Relaxed structures: Fd-3m ZnGa2O4(110) on Pnma SrHfO3(001)

1 cell of ZnGa2O4(110) on 1 of SrHfO3(001), with [1-10] along [100]; the film is strained by −1.8% and −2.1% in the plane and +1.7% along its normal. The learned potential PET-MAD placed the film on the substrate, for up to three pairs of terminations. DFT then relaxed up to 6 Å on each side of the interface, with the rest of the substrate held and the rest of the film rigid, and the same atoms of each slab alone.

The interface (28 Ga, 14 Hf, 98 O, 14 Sr and 14 Zn atoms), relaxed in r2SCAN+rVV10:
168
Lattice="5.779 0 0 0 8.1463 0 0 0 56" pbc="T T F"
O 1.903 0.051 7.514
O 1.902 4.026 7.515
O 5.577 6.112 8.045
Sr 3.018 6.114 8.22
Sr 3.037 2.041 8.377
O 5.605 2.039 8.464
Hf 0.235 4.12 8.476
Hf 0.235 8.103 8.475
O 4.115 4.258 9.632
O 4.116 7.964 9.632
O 1.126 4.311 10.203
O 1.126 7.907 10.202
O 2.74 2.038 10.905
Hf 2.921 0.008 11.277
Sr 0.147 2.038 11.336
Hf 2.921 4.067 11.278
Sr 5.608 6.111 11.323
O 2.985 6.111 11.667
O 4.516 0.291 12.566
O 4.516 3.782 12.566
O 1.627 0.291 12.93
O 1.627 3.782 12.93
O 0.079 6.11 13.795
Hf 0 0 14.188
Sr 3.031 2.037 14.158
Hf 0 4.073 14.188
Sr 2.748 6.11 14.218
O 5.7 2.037 14.581
O 4.152 4.364 15.447
O 4.152 7.855 15.447
O 1.263 4.364 15.81
O 1.263 7.855 15.81
O 2.81 2.037 16.676
Sr 5.638 6.11 17.039
Hf 2.889 0 17.069
Sr 0.141 2.037 17.099
Hf 2.889 4.073 17.069
O 2.969 6.11 17.462
O 4.516 0.291 18.327
O 4.516 3.782 18.327
O 1.627 0.291 18.691
O 1.627 3.782 18.691
O 0.079 6.11 19.557
Hf 0 0 19.95
Sr 3.031 2.037 19.92
Hf 0 4.073 19.95
Sr 2.748 6.11 19.979
O 5.7 2.037 20.342
O 4.152 4.364 21.208
O 4.152 7.855 21.208
O 1.279 4.184 21.562
O 1.271 8.047 21.587
O 3.162 2.028 22.544
Sr 0.005 6.101 22.707
Sr 0.083 2.058 22.838
Hf 2.897 0.008 22.862
Hf 2.896 4.066 22.86
O 2.584 6.111 23.067
O 4.587 4.365 24.015
O 4.564 7.808 24.097
O 1.687 0.347 24.539
O 1.663 3.68 24.46
O 5.33 2.014 25.501
Sr 3.094 6.164 25.541
Hf 5.744 3.956 25.637
Hf 5.772 0.073 25.667
O 0.463 6.091 25.759
Sr 2.963 2.159 26.43
O 4.146 4.348 26.86
O 4.159 8 27.079
O 1.213 4.026 27.305
O 1.088 8.058 27.446
Ga 0.873 5.848 27.601
Ga 5.248 0.03 28.721
Zn 3.846 4.888 28.691
O 2.505 1.864 28.836
O 5.159 1.901 28.839
O 2.315 6.162 28.771
Zn 0.926 2.958 28.945
O 5.386 6.157 28.891
Ga 2.375 8.127 28.872
O 3.843 0.009 30.092
Ga 3.851 2.02 30.216
O 0.929 8.012 30.159
O 3.827 3.975 30.416
Ga 0.918 6.115 30.381
O 0.941 4.162 30.468
Zn 0.941 0.975 31.786
O 2.534 2.083 31.769
O 5.134 2.086 31.783
Ga 2.391 4.037 31.787
Ga 5.266 4.037 31.794
O 2.257 6.013 31.799
O 5.392 6.006 31.822
Zn 3.83 7.152 31.775
O 3.829 3.96 33.134
O 0.938 4.129 33.135
Ga 3.828 2.008 33.279
Ga 0.939 6.082 33.277
O 3.828 0.055 33.422
O 0.938 8.035 33.422
O 2.518 1.931 34.774
O 5.14 1.93 34.774
Zn 0.939 3.06 34.775
Zn 3.827 5.03 34.773
O 2.249 6.159 34.774
O 5.406 6.159 34.774
Ga 2.383 8.118 34.774
Ga 5.273 8.117 34.775
O 3.828 0.056 36.127
O 0.939 8.034 36.126
Ga 3.828 2.009 36.269
Ga 0.939 6.081 36.271
O 3.828 3.962 36.415
O 0.939 4.128 36.414
Zn 0.938 0.957 37.765
O 2.517 2.085 37.766
O 5.139 2.086 37.767
Ga 2.384 4.044 37.767
Ga 5.272 4.045 37.767
O 2.25 6.003 37.766
O 5.407 6.004 37.766
Zn 3.828 7.133 37.767
O 3.829 3.96 39.118
O 0.938 4.129 39.12
Ga 3.828 2.008 39.264
Ga 0.939 6.082 39.261
O 3.828 0.055 39.407
O 0.938 8.035 39.407
O 2.518 1.931 40.759
O 5.14 1.93 40.758
Zn 0.939 3.06 40.76
Zn 3.827 5.03 40.758
O 2.249 6.159 40.759
O 5.406 6.159 40.759
Ga 2.383 8.118 40.759
Ga 5.273 8.117 40.76
O 3.828 0.056 42.112
O 0.939 8.034 42.111
Ga 3.828 2.009 42.254
Ga 0.939 6.081 42.256
O 3.828 3.962 42.4
O 0.939 4.128 42.399
Zn 0.938 1.036 43.691
Ga 2.369 4.014 43.745
Ga 5.287 4.015 43.744
O 2.274 6.003 43.728
O 5.382 6.003 43.728
O 2.542 2.082 43.757
O 5.114 2.083 43.757
Zn 3.828 7.182 43.762
O 3.828 3.959 45.078
O 0.939 4.158 45.118
Ga 0.938 6.079 45.159
O 0.938 8.008 45.263
Ga 3.829 2.055 45.389
O 3.83 0.041 45.489
Zn 3.828 5.208 46.438
Ga 2.265 0.1 46.642
Ga 5.393 0.1 46.646
O 2.447 1.918 46.7
O 5.211 1.918 46.701
O 2.308 6.257 46.678
O 5.349 6.256 46.68
Zn 0.94 3.103 47.048
Ga 0.941 6.027 48.029
O 0.941 7.909 48.065
O 0.941 4.351 48.485

The strained slab of Fd-3m ZnGa2O4(110) alone (28 Ga, 56 O and 14 Zn atoms), relaxed in r2SCAN+rVV10:
98
Lattice="5.779 0 0 0 8.1463 0 0 0 34.56" pbc="T T F"
O 0.929 4.35 6.569
Ga 0.926 6.028 7.018
O 0.926 7.908 6.979
Zn 0.926 3.117 8.019
Ga 2.252 0.103 8.4
Ga 5.38 0.103 8.399
O 2.43 1.923 8.357
O 5.201 1.923 8.357
O 2.29 6.251 8.37
O 5.342 6.251 8.369
Zn 3.816 5.213 8.61
O 3.816 0.04 9.555
Ga 3.816 2.056 9.661
O 0.926 8.011 9.778
O 0.926 4.156 9.931
Ga 0.926 6.082 9.887
O 3.815 3.963 9.972
O 2.528 2.083 11.294
O 5.102 2.083 11.293
Ga 2.356 4.015 11.305
Ga 5.274 4.016 11.304
O 2.259 6.004 11.32
O 5.372 6.004 11.319
Zn 3.815 7.178 11.283
Zn 0.925 1.03 11.351
O 3.815 3.961 12.648
O 0.925 4.13 12.649
Ga 3.815 2.008 12.793
Ga 0.926 6.082 12.791
O 3.815 0.055 12.936
O 0.925 8.036 12.936
O 2.504 1.931 14.288
O 5.126 1.93 14.288
Zn 0.925 3.061 14.289
Zn 3.814 5.03 14.287
O 2.236 6.16 14.288
O 5.393 6.159 14.288
Ga 2.369 8.118 14.288
Ga 5.26 8.117 14.289
O 3.814 0.056 15.641
O 0.926 8.034 15.64
Ga 3.815 2.009 15.783
Ga 0.925 6.081 15.785
O 3.814 3.962 15.929
O 0.925 4.128 15.928
Zn 0.925 0.957 17.279
O 2.504 2.086 17.28
O 5.125 2.087 17.281
Ga 2.37 4.044 17.281
Ga 5.259 4.045 17.281
O 2.237 6.003 17.28
O 5.394 6.005 17.28
Zn 3.815 7.134 17.281
O 3.815 3.961 18.633
O 0.925 4.13 18.634
Ga 3.815 2.008 18.778
Ga 0.926 6.082 18.776
O 3.815 0.055 18.921
O 0.925 8.036 18.921
O 2.504 1.931 20.273
O 5.126 1.93 20.273
Zn 0.925 3.061 20.274
Zn 3.814 5.03 20.272
O 2.236 6.16 20.273
O 5.393 6.159 20.273
Ga 2.369 8.118 20.273
Ga 5.26 8.117 20.274
O 3.814 0.056 21.626
O 0.926 8.034 21.625
Ga 3.815 2.009 21.768
Ga 0.925 6.081 21.77
O 3.814 3.962 21.914
O 0.925 4.128 21.913
Zn 0.925 1.036 23.205
O 2.261 6.003 23.242
O 5.369 6.003 23.242
O 2.529 2.083 23.271
O 5.1 2.083 23.271
Ga 2.355 4.015 23.259
Ga 5.274 4.015 23.259
Zn 3.815 7.183 23.276
O 3.815 3.96 24.592
O 0.925 4.159 24.632
Ga 0.925 6.08 24.673
O 0.925 8.008 24.777
Ga 3.816 2.055 24.903
O 3.817 0.041 25.003
Zn 3.815 5.209 25.952
Ga 2.252 0.1 26.156
Ga 5.379 0.1 26.16
O 2.434 1.918 26.214
O 5.198 1.919 26.215
O 2.294 6.258 26.192
O 5.336 6.256 26.194
Zn 0.927 3.103 26.562
Ga 0.928 6.028 27.543
O 0.928 7.91 27.579
O 0.928 4.351 27.999

The interface (28 Ga, 14 Hf, 98 O, 14 Sr and 14 Zn atoms), relaxed in r2SCAN+rVV10:
168
Lattice="5.779 0 0 0 8.1463 0 0 0 56" pbc="T T F"
O 3.834 0.053 7.404
O 1.865 3.99 7.516
O 0.08 6.12 8.103
Sr 2.809 6.144 8.333
Sr 2.91 2.06 8.434
Hf 5.471 8.093 8.438
Hf 0.217 4.112 8.52
O 5.69 2.034 8.597
O 4.085 4.314 9.623
O 1.469 7.964 9.825
O 4.405 7.778 10.02
O 1.128 4.251 10.246
O 2.846 2.035 10.967
Hf 2.866 0.001 11.339
Sr 0.105 2.029 11.334
Hf 2.93 4.072 11.326
Sr 5.72 6.144 11.349
O 2.874 6.103 11.73
O 4.516 0.291 12.608
O 4.516 3.782 12.608
O 1.627 0.291 12.971
O 1.627 3.782 12.971
O 0.079 6.11 13.837
Hf 0 0 14.23
Sr 3.031 2.037 14.2
Hf 0 4.073 14.23
Sr 2.748 6.11 14.26
O 5.7 2.037 14.623
O 4.152 4.364 15.489
O 4.152 7.855 15.489
O 1.263 4.364 15.852
O 1.263 7.855 15.852
O 2.81 2.037 16.718
Hf 2.889 0 17.111
Sr 0.141 2.037 17.141
Hf 2.889 4.073 17.111
Sr 5.638 6.11 17.081
O 2.969 6.11 17.503
O 4.516 0.291 18.369
O 4.516 3.782 18.369
O 1.627 0.291 18.733
O 1.627 3.782 18.733
O 0.079 6.11 19.599
Hf 0 0 19.991
Sr 3.031 2.037 19.962
Hf 0 4.073 19.991
Sr 2.748 6.11 20.021
O 5.7 2.037 20.384
O 4.152 4.364 21.25
O 4.152 7.855 21.25
O 1.264 4.273 21.644
O 1.278 7.913 21.596
O 2.965 2.039 22.488
Sr 0.099 2.005 22.85
Sr 5.696 6.131 22.835
Hf 2.907 0.021 22.881
Hf 2.906 4.062 22.91
O 2.775 6.103 23.233
O 4.704 4.034 23.951
O 4.553 8.107 24.145
O 1.589 0.36 24.414
O 1.754 3.724 24.649
Hf 5.778 3.973 25.636
Hf 0.087 0.125 25.725
O 0.233 6.101 25.68
Sr 2.79 6.318 25.725
O 5.366 2.043 25.981
Sr 2.784 2.283 26.719
O 4.112 4.544 26.909
O 1.659 0.012 27.121
O 4.587 7.662 27.27
O 0.988 4.162 27.543
Ga 5.322 5.83 27.642
Zn 2.419 4.967 28.843
Ga 1.202 0.033 28.944
O 4.002 1.897 28.897
Zn 5.595 3.036 28.876
O 0.909 6.275 28.933
O 1.326 1.89 29.008
Ga 4.086 8.129 29.017
O 4.053 6.088 29.129
O 2.636 0.031 30.227
Ga 2.658 2.05 30.341
O 5.514 8.053 30.261
O 2.612 3.982 30.535
Ga 5.468 6.088 30.479
O 5.516 4.127 30.551
Zn 5.528 0.997 31.916
O 1.34 2.077 31.908
O 3.931 2.086 31.884
Ga 1.178 4.026 31.896
Ga 4.067 4.042 31.891
O 1.044 6.011 31.902
Zn 2.618 7.132 31.907
O 4.192 6.011 31.956
O 2.632 3.961 33.246
O 5.52 4.129 33.247
Ga 2.631 2.008 33.391
Ga 5.521 6.082 33.389
O 2.631 0.055 33.534
O 5.521 8.035 33.535
O 1.321 1.931 34.886
O 3.943 1.93 34.886
Zn 5.521 3.06 34.887
Zn 2.631 5.03 34.886
O 1.052 6.16 34.887
O 4.21 6.159 34.886
Ga 1.186 8.118 34.887
Ga 4.076 8.117 34.887
O 2.631 0.056 36.24
O 5.521 8.034 36.239
Ga 2.632 2.009 36.382
Ga 5.521 6.081 36.384
O 2.631 3.962 36.527
O 5.521 4.128 36.527
Zn 5.52 0.957 37.878
O 1.32 2.086 37.879
O 3.942 2.087 37.879
Ga 1.187 4.044 37.88
Ga 4.075 4.045 37.879
O 1.053 6.003 37.879
O 4.21 6.004 37.879
Zn 2.631 7.133 37.88
O 2.632 3.961 39.231
O 5.52 4.129 39.232
Ga 2.631 2.008 39.376
Ga 5.521 6.082 39.374
O 2.631 0.055 39.519
O 5.521 8.035 39.52
O 1.321 1.931 40.871
O 3.943 1.93 40.871
Zn 5.521 3.06 40.872
Zn 2.631 5.03 40.87
O 1.052 6.16 40.872
O 4.21 6.159 40.871
Ga 1.186 8.118 40.872
Ga 4.076 8.117 40.872
O 2.631 0.056 42.224
O 5.521 8.034 42.223
Ga 2.632 2.009 42.367
Ga 5.521 6.081 42.369
O 2.631 3.962 42.512
O 5.521 4.128 42.512
Zn 5.52 1.036 43.804
O 1.077 6.003 43.84
O 4.185 6.003 43.84
O 1.345 2.082 43.87
O 3.917 2.083 43.869
Ga 1.172 4.015 43.858
Ga 4.091 4.015 43.857
Zn 2.631 7.182 43.875
O 2.631 3.96 45.19
O 5.521 4.158 45.23
Ga 5.52 6.08 45.271
O 5.521 8.008 45.376
Ga 2.632 2.055 45.501
O 2.634 0.041 45.601
Zn 2.631 5.208 46.551
Ga 1.069 0.1 46.755
Ga 4.196 0.1 46.759
O 1.25 1.918 46.813
O 4.014 1.918 46.813
O 1.111 6.258 46.791
O 4.153 6.256 46.793
Zn 5.522 3.103 47.16
Ga 5.524 6.028 48.142
O 5.524 7.909 48.177
O 5.523 4.351 48.598
